Relaxed structures from a DFT study of In on Si's site at the 90° Shockley partial in Si (Fd-3m)

They can include metastable forms and reference structures, such as a clean host or a free molecule. Learned potentials proposed many of the starting structures, and made any amorphous part.

The defect in the dipole's cell (InSi575, charge +1, net moment 0.1 μB), relaxed in r2SCAN:
576
Lattice="18.8433 -18.9121 -0.0004 21.0148 18.9121 -0.0003 0 0 15.3992" pbc="T T T"
Si 16.454 -12.984 0.05
Si 23.08 -12.993 0.047
Si 18.67 -12.2 0.042
Si 25.255 -12.162 0.038
Si 11.93 -9.84 0.035
Si 18.637 -9.839 -0.001
Si 14.168 -9.043 0.002
Si 9.706 -5.78 0.049
Si 30.719 5.807 0.047
Si 26.254 9.076 0
Si 21.787 9.853 0.001
Si 28.495 9.871 0.034
Si 15.168 12.165 0.032
Si 21.753 12.215 0.042
Si 17.34 13.002 0.042
Si 21.003 -16.15 0.106
Si 16.554 -15.345 0.093
Si 7.474 -6.645 0.054
Si 9.695 -3.366 0.07
Si 31.805 -2.927 0.092
Si 5.065 -2.745 0.112
Si 35.356 2.764 0.106
Si 8.646 2.895 0.131
Si 30.728 3.39 0.064
Si 4.339 3.567 0.105
Si 32.95 6.673 0.052
Si 23.967 13.003 0.052
Si 17.237 15.356 0.098
Si 23.866 15.364 0.096
Si 19.414 16.164 0.103
Si 37.937 -0.39 0.191
Si 2.475 0.404 0.197
Si 35.678 0.405 0.249
Si 4.733 -0.391 0.265
Si 31.408 -0.642 0.444
Si 9.088 0.618 0.536
Si 29.182 -0.676 1.252
Si 11.359 0.626 1.425
Si 28.661 -2.912 1.737
Si 15.747 -0.396 1.691
Si 24.708 0.396 1.721
Si 26.373 -5.923 1.839
Si 26.438 -3.583 1.796
Si 13.15 -3.469 1.825
Si 19.901 -3.541 1.827
Si 15.451 -2.74 1.82
Si 22.137 -2.738 1.818
Si 22.431 -0.387 1.761
Si 18.01 0.395 1.755
Si 18.291 2.745 1.816
Si 25.004 2.75 1.842
Si 11.776 2.907 1.784
Si 27.299 3.52 1.838
Si 13.992 3.592 1.801
Si 20.528 3.55 1.829
Si 14.055 5.93 1.842
Si 15.294 -9.832 1.931
Si 21.945 -9.845 1.919
Si 28.519 -9.802 1.864
Si 17.525 -9.053 1.919
Si 24.143 -9.04 1.907
Si 30.735 -6.795 1.856
Si 17.558 -6.689 1.876
Si 24.165 -6.695 1.865
Si 19.79 -5.902 1.867
Si 13.087 -5.848 1.88
Si 20.636 5.911 1.869
Si 27.34 5.895 1.872
Si 16.26 6.701 1.864
Si 22.868 6.703 1.88
Si 9.685 6.794 1.86
Si 16.282 9.046 1.905
Si 22.9 9.068 1.921
Si 11.904 9.802 1.864
Si 18.478 9.854 1.917
Si 25.13 9.856 1.932
Si 17.689 -16.138 2.027
Si 19.889 -15.348 2.022
Si 13.091 -13.005 1.983
Si 19.782 -12.992 1.974
Si 15.318 -12.204 1.968
Si 21.982 -12.2 1.965
Si 10.818 -9.011 1.96
Si 10.828 -6.609 1.962
Si 32.914 -5.988 1.964
Si 6.318 -5.88 1.985
Si 32.855 -3.657 2.03
Si 6.243 -3.509 2.024
Si 34.98 -2.754 2.032
Si 8.465 -2.646 2.032
Si 31.952 2.676 2.025
Si 5.436 2.768 2.041
Si 34.177 3.531 2.016
Si 7.567 3.658 2.043
Si 7.506 5.989 1.97
Si 29.603 6.652 1.959
Si 29.612 9.052 1.959
Si 18.439 12.21 1.962
Si 25.105 12.227 1.971
Si 20.637 13.005 1.972
Si 20.528 15.363 2.02
Si 22.727 16.155 2.028
Si 1.402 -0.397 2.115
Si 39.008 0.413 2.111
Si 34.607 -0.407 2.199
Si 5.801 0.422 2.213
Si 32.315 0.327 2.349
Si 8.082 -0.31 2.396
In 28.134 0.391 3.323
Si 12.375 -0.304 3.419
Si 14.669 0.405 3.591
Si 29.63 -3.744 3.718
Si 23.176 -3.567 3.749
Si 25.39 -2.797 3.724
Si 18.817 -2.749 3.749
Si 12.026 -2.644 3.742
Si 25.678 -0.484 3.662
Si 19.089 -0.398 3.685
Si 21.347 0.41 3.688
Si 15.001 2.747 3.718
Si 17.223 3.538 3.743
Si 10.774 3.755 3.734
Si 18.631 -9.845 3.849
Si 25.224 -9.827 3.838
Si 20.845 -9.06 3.839
Si 27.421 -9.052 3.791
Si 14.204 -6.652 3.81
Si 20.871 -6.704 3.798
Si 27.42 -6.731 3.772
Si 29.639 -6.051 3.767
Si 16.457 -5.895 3.797
Si 23.083 -5.914 3.787
Si 16.556 -3.534 3.751
Si 21.618 2.762 3.75
Si 28.477 2.864 3.792
Si 23.879 3.552 3.756
Si 17.327 5.895 3.785
Si 23.978 5.917 3.8
Si 10.779 6.059 3.773
Si 13 6.733 3.771
Si 19.541 6.699 3.797
Si 26.23 6.689 3.813
Si 13.002 9.052 3.79
Si 19.573 9.06 3.838
Si 15.199 9.831 3.835
Si 21.787 9.853 3.849
Si 16.55 -15.346 3.944
Si 16.45 -12.986 3.9
Si 23.08 -12.992 3.897
Si 18.666 -12.205 3.893
Si 25.255 -12.161 3.888
Si 11.944 -9.814 3.885
Si 14.18 -9.028 3.852
Si 7.475 -6.646 3.905
Si 9.706 -5.78 3.9
Si 9.695 -3.366 3.921
Si 30.779 3.486 3.92
Si 30.755 5.87 3.9
Si 32.975 6.712 3.903
Si 26.257 9.069 3.853
Si 28.496 9.868 3.886
Si 15.166 12.166 3.884
Si 21.753 12.215 3.891
Si 17.339 13.003 3.892
Si 23.968 13.004 3.901
Si 17.234 15.357 3.947
Si 23.866 15.364 3.945
Si 21.003 -16.15 3.955
Si 31.755 -2.887 3.96
Si 5.065 -2.745 3.962
Si 37.935 -0.39 4.041
Si 2.475 0.404 4.046
Si 35.351 2.766 3.956
Si 8.647 2.895 3.981
Si 4.339 3.567 3.955
Si 19.413 16.164 3.952
Si 4.733 -0.39 4.114
Si 35.675 0.409 4.1
Si 31.286 -0.609 4.33
Si 9.089 0.618 4.386
Si 11.36 0.626 5.274
Si 29.093 -0.701 5.473
Si 15.746 -0.396 5.54
Si 22.395 -0.386 5.623
Si 18.009 0.395 5.603
Si 24.648 0.406 5.567
Si 11.777 2.907 5.633
Si 28.518 -9.802 5.713
Si 30.733 -6.793 5.703
Si 17.557 -6.69 5.728
Si 24.156 -6.706 5.72
Si 19.789 -5.903 5.719
Si 26.363 -5.943 5.699
Si 13.087 -5.847 5.731
Si 26.412 -3.608 5.666
Si 13.15 -3.469 5.675
Si 19.897 -3.542 5.68
Si 28.639 -2.962 5.659
Si 15.451 -2.74 5.669
Si 22.132 -2.739 5.67
Si 18.291 2.744 5.664
Si 24.989 2.756 5.67
Si 27.278 3.549 5.697
Si 13.992 3.592 5.651
Si 20.527 3.55 5.677
Si 14.055 5.93 5.691
Si 20.636 5.911 5.717
Si 16.261 6.7 5.713
Si 22.868 6.704 5.728
Si 9.686 6.795 5.71
Si 11.904 9.803 5.71
Si 13.092 -13.001 5.834
Si 19.781 -12.994 5.824
Si 15.319 -12.202 5.821
Si 21.98 -12.203 5.816
Si 15.294 -9.831 5.782
Si 21.941 -9.849 5.77
Si 17.525 -9.053 5.77
Si 10.818 -9.01 5.813
Si 24.138 -9.048 5.76
Si 10.828 -6.609 5.814
Si 32.909 -5.978 5.808
Si 6.318 -5.88 5.835
Si 27.333 5.913 5.756
Si 7.506 5.989 5.82
Si 29.601 6.656 5.816
Si 16.282 9.045 5.754
Si 22.901 9.068 5.77
Si 29.612 9.055 5.815
Si 18.478 9.854 5.766
Si 25.13 9.857 5.783
Si 18.439 12.21 5.81
Si 25.106 12.227 5.82
Si 20.638 13.005 5.821
Si 17.688 -16.14 5.876
Si 19.888 -15.35 5.872
Si 32.841 -3.643 5.877
Si 6.244 -3.509 5.873
Si 34.974 -2.755 5.878
Si 8.466 -2.646 5.882
Si 31.956 2.692 5.877
Si 5.436 2.768 5.89
Si 34.182 3.536 5.872
Si 7.567 3.658 5.893
Si 20.529 15.362 5.868
Si 22.728 16.155 5.877
Si 1.402 -0.397 5.964
Si 34.588 -0.41 6.033
Si 39.007 0.412 5.959
Si 5.803 0.422 6.062
Si 8.083 -0.31 6.245
Si 32.286 0.336 6.205
Si 12.375 -0.304 7.269
Si 28.009 0.338 7.311
Si 14.67 0.404 7.441
Si 19.073 -0.399 7.54
Si 25.725 -0.398 7.465
Si 21.322 0.411 7.547
Si 27.421 -9.061 7.643
Si 20.88 -6.692 7.649
Si 27.422 -6.743 7.627
Si 29.648 -6.089 7.632
Si 16.45 -5.901 7.648
Si 23.094 -5.892 7.639
Si 29.652 -3.792 7.604
Si 16.55 -3.538 7.601
Si 23.194 -3.534 7.6
Si 18.81 -2.752 7.601
Si 25.414 -2.745 7.579
Si 12.025 -2.644 7.592
Si 15.002 2.746 7.567
Si 28.397 2.68 7.597
Si 21.614 2.763 7.6
Si 17.224 3.536 7.592
Si 23.878 3.552 7.6
Si 10.774 3.755 7.584
Si 17.328 5.893 7.633
Si 10.78 6.059 7.623
Si 13 6.735 7.619
Si 19.542 6.699 7.645
Si 13.002 9.054 7.638
Si 23.079 -12.994 7.747
Si 18.669 -12.201 7.743
Si 25.254 -12.164 7.739
Si 11.929 -9.839 7.736
Si 18.636 -9.841 7.7
Si 25.223 -9.832 7.69
Si 20.85 -9.051 7.69
Si 14.168 -9.043 7.703
Si 14.197 -6.663 7.661
Si 23.975 5.918 7.65
Si 26.22 6.711 7.676
Si 19.573 9.059 7.686
Si 26.252 9.084 7.712
Si 15.198 9.834 7.681
Si 21.787 9.853 7.699
Si 28.495 9.873 7.739
Si 15.165 12.17 7.727
Si 21.754 12.214 7.74
Si 17.339 13.003 7.739
Si 21.003 -16.151 7.805
Si 16.553 -15.345 7.794
Si 16.453 -12.985 7.751
Si 7.475 -6.643 7.757
Si 9.706 -5.779 7.751
Si 9.695 -3.365 7.771
Si 31.764 -2.886 7.818
Si 5.066 -2.745 7.811
Si 35.355 2.766 7.807
Si 8.647 2.895 7.83
Si 30.728 3.397 7.772
Si 4.338 3.566 7.805
Si 30.718 5.813 7.751
Si 32.95 6.675 7.754
Si 23.968 13.004 7.75
Si 17.233 15.357 7.793
Si 23.868 15.363 7.794
Si 19.412 16.164 7.799
Si 37.927 -0.392 7.883
Si 2.478 0.404 7.894
Si 35.661 0.405 7.94
Si 4.735 -0.39 7.963
Si 31.311 -0.604 8.207
Si 9.089 0.618 8.236
Si 29.053 -0.616 9.133
Si 11.36 0.626 9.124
Si 15.742 -0.396 9.393
Si 24.663 0.41 9.412
Si 26.368 -5.929 9.545
Si 26.427 -3.59 9.509
Si 13.148 -3.471 9.525
Si 19.897 -3.541 9.53
Si 28.641 -2.903 9.481
Si 15.448 -2.741 9.52
Si 22.132 -2.736 9.521
Si 22.405 -0.385 9.462
Si 18.001 0.396 9.458
Si 18.289 2.745 9.515
Si 24.974 2.756 9.525
Si 11.777 2.907 9.483
Si 27.273 3.495 9.532
Si 13.993 3.59 9.499
Si 20.526 3.551 9.528
Si 14.057 5.927 9.538
Si 15.292 -9.834 9.632
Si 21.944 -9.845 9.62
Si 28.521 -9.806 9.566
Si 17.524 -9.054 9.62
Si 24.141 -9.041 9.609
Si 30.744 -6.809 9.565
Si 17.557 -6.69 9.577
Si 24.162 -6.697 9.568
Si 13.084 -5.851 9.581
Si 19.789 -5.901 9.569
Si 20.633 5.912 9.569
Si 27.337 5.877 9.585
Si 16.262 6.699 9.561
Si 22.865 6.703 9.579
Si 9.687 6.791 9.56
Si 16.284 9.043 9.599
Si 22.899 9.069 9.621
Si 11.908 9.79 9.567
Si 18.479 9.852 9.614
Si 25.126 9.864 9.638
Si 17.691 -16.139 9.725
Si 19.89 -15.348 9.721
Si 13.089 -13.01 9.684
Si 19.783 -12.992 9.674
Si 15.316 -12.205 9.67
Si 21.982 -12.2 9.666
Si 10.814 -9.018 9.662
Si 10.826 -6.614 9.664
Si 32.917 -5.984 9.659
Si 6.317 -5.878 9.687
Si 32.855 -3.65 9.726
Si 6.242 -3.508 9.724
Si 34.984 -2.758 9.73
Si 8.465 -2.645 9.732
Si 31.958 2.664 9.728
Si 5.436 2.768 9.74
Si 34.179 3.53 9.719
Si 7.567 3.657 9.743
Si 7.506 5.987 9.67
Si 29.596 6.64 9.665
Si 29.609 9.045 9.663
Si 18.441 12.208 9.657
Si 25.103 12.232 9.674
Si 20.639 13.004 9.669
Si 20.531 15.361 9.715
Si 22.729 16.156 9.724
Si 1.402 -0.397 9.808
Si 39.008 0.412 9.8
Si 34.613 -0.41 9.896
Si 5.802 0.422 9.913
Si 8.083 -0.31 10.096
Si 32.333 0.322 10.064
Si 12.373 -0.305 11.12
Si 28.035 0.321 11.105
Si 25.747 -0.394 11.305
Si 14.668 0.405 11.293
Si 29.651 -3.753 11.43
Si 23.202 -3.53 11.448
Si 18.811 -2.751 11.45
Si 25.424 -2.739 11.425
Si 12.024 -2.645 11.442
Si 19.082 -0.399 11.388
Si 21.336 0.41 11.393
Si 15.001 2.747 11.419
Si 28.397 2.661 11.445
Si 17.224 3.538 11.444
Si 10.774 3.753 11.434
Si 18.637 -9.839 11.549
Si 25.225 -9.828 11.538
Si 27.422 -9.054 11.491
Si 20.852 -9.049 11.539
Si 14.196 -6.664 11.51
Si 20.883 -6.689 11.498
Si 27.425 -6.734 11.473
Si 29.645 -6.059 11.467
Si 16.45 -5.901 11.497
Si 23.098 -5.887 11.488
Si 16.55 -3.538 11.451
Si 21.612 2.763 11.451
Si 23.873 3.552 11.457
Si 17.326 5.895 11.485
Si 23.973 5.916 11.501
Si 10.78 6.056 11.473
Si 13.003 6.724 11.47
Si 19.54 6.699 11.498
Si 26.225 6.686 11.514
Si 13.009 9.041 11.488
Si 19.571 9.059 11.538
Si 15.203 9.825 11.528
Si 16.554 -15.344 11.643
Si 16.454 -12.984 11.6
Si 23.081 -12.993 11.597
Si 18.67 -12.2 11.592
Si 25.255 -12.162 11.588
Si 11.928 -9.843 11.585
Si 14.167 -9.045 11.552
Si 7.474 -6.647 11.605
Si 9.705 -5.782 11.6
Si 9.694 -3.367 11.621
Si 30.728 3.386 11.617
Si 30.717 5.803 11.599
Si 32.948 6.671 11.603
Si 26.254 9.068 11.554
Si 21.786 9.852 11.55
Si 28.493 9.867 11.587
Si 15.176 12.157 11.572
Si 21.752 12.215 11.591
Si 17.346 12.999 11.588
Si 23.965 13.008 11.602
Si 17.246 15.353 11.641
Si 23.864 15.367 11.645
Si 19.421 16.163 11.648
Si 21.003 -16.15 11.655
Si 31.779 -2.892 11.663
Si 5.064 -2.744 11.661
Si 37.947 -0.39 11.734
Si 2.473 0.404 11.743
Si 35.358 2.764 11.655
Si 8.647 2.894 11.68
Si 4.339 3.566 11.654
Si 4.731 -0.39 11.813
Si 35.696 0.408 11.789
Si 31.333 -0.611 12.05
Si 9.088 0.617 12.087
Si 29.063 -0.616 12.934
Si 11.358 0.626 12.975
Si 15.746 -0.396 13.242
Si 28.654 -2.899 13.329
Si 22.419 -0.384 13.31
Si 18.009 0.395 13.307
Si 24.682 0.408 13.259
Si 11.777 2.907 13.334
Si 28.521 -9.804 13.413
Si 30.746 -6.809 13.394
Si 17.558 -6.689 13.426
Si 24.165 -6.694 13.417
Si 13.084 -5.851 13.43
Si 19.791 -5.9 13.418
Si 26.372 -5.926 13.393
Si 26.438 -3.586 13.354
Si 13.148 -3.471 13.375
Si 19.9 -3.54 13.377
Si 15.448 -2.741 13.369
Si 22.135 -2.734 13.368
Si 18.291 2.745 13.367
Si 24.98 2.755 13.377
Si 20.528 3.549 13.382
Si 27.278 3.492 13.382
Si 13.993 3.59 13.352
Si 14.056 5.928 13.393
Si 20.634 5.91 13.42
Si 27.339 5.874 13.432
Si 16.261 6.701 13.414
Si 22.867 6.7 13.432
Si 9.686 6.793 13.409
Si 11.909 9.791 13.405
Si 13.091 -13.009 13.533
Si 19.783 -12.991 13.523
Si 15.318 -12.204 13.519
Si 21.983 -12.199 13.515
Si 15.293 -9.833 13.481
Si 21.946 -9.844 13.469
Si 17.525 -9.053 13.469
Si 10.814 -9.018 13.511
Si 24.143 -9.039 13.457
Si 10.826 -6.614 13.513
Si 32.925 -6.002 13.499
Si 6.316 -5.879 13.534
Si 7.506 5.988 13.519
Si 29.596 6.639 13.511
Si 16.283 9.046 13.454
Si 29.609 9.043 13.511
Si 22.899 9.066 13.471
Si 18.478 9.853 13.467
Si 25.127 9.859 13.48
Si 18.44 12.209 13.511
Si 25.103 12.229 13.519
Si 20.638 13.005 13.522
Si 17.691 -16.139 13.576
Si 19.89 -15.348 13.571
Si 32.875 -3.675 13.56
Si 6.242 -3.508 13.573
Si 34.995 -2.762 13.573
Si 8.464 -2.645 13.581
Si 31.962 2.665 13.576
Si 5.435 2.768 13.59
Si 34.181 3.531 13.567
Si 7.566 3.657 13.592
Si 20.529 15.362 13.569
Si 22.727 16.156 13.578
Si 1.403 -0.396 13.664
Si 34.638 -0.412 13.731
Si 39.01 0.413 13.659
Si 5.8 0.421 13.762
Si 8.081 -0.31 13.945
Si 32.371 0.326 13.886
Si 28.066 0.317 14.912
Si 12.375 -0.305 14.969
Si 14.669 0.404 15.142
Si 19.088 -0.4 15.238
Si 25.772 -0.397 15.155
Si 21.346 0.408 15.241
Si 27.422 -9.055 15.339
Si 20.884 -6.689 15.346
Si 27.428 -6.735 15.319
Si 29.655 -6.081 15.304
Si 16.451 -5.901 15.346
Si 23.099 -5.887 15.336
Si 29.671 -3.783 15.261
Si 16.552 -3.538 15.3
Si 23.203 -3.529 15.294
Si 18.813 -2.751 15.298
Si 25.425 -2.739 15.268
Si 12.025 -2.644 15.292
Si 15.001 2.746 15.269
Si 28.404 2.658 15.296
Si 21.621 2.76 15.305
Si 17.223 3.538 15.294
Si 23.888 3.542 15.317
Si 10.773 3.755 15.284
Si 17.327 5.895 15.335
Si 10.779 6.059 15.323
Si 13 6.735 15.321
Si 19.541 6.699 15.348
Si 13.002 9.054 15.34
Si 25.225 -9.829 15.387
Si 20.852 -9.049 15.388
Si 14.197 -6.663 15.359
Si 23.978 5.911 15.353
Si 26.225 6.698 15.355
Si 19.572 9.059 15.388
Si 15.199 9.831 15.384
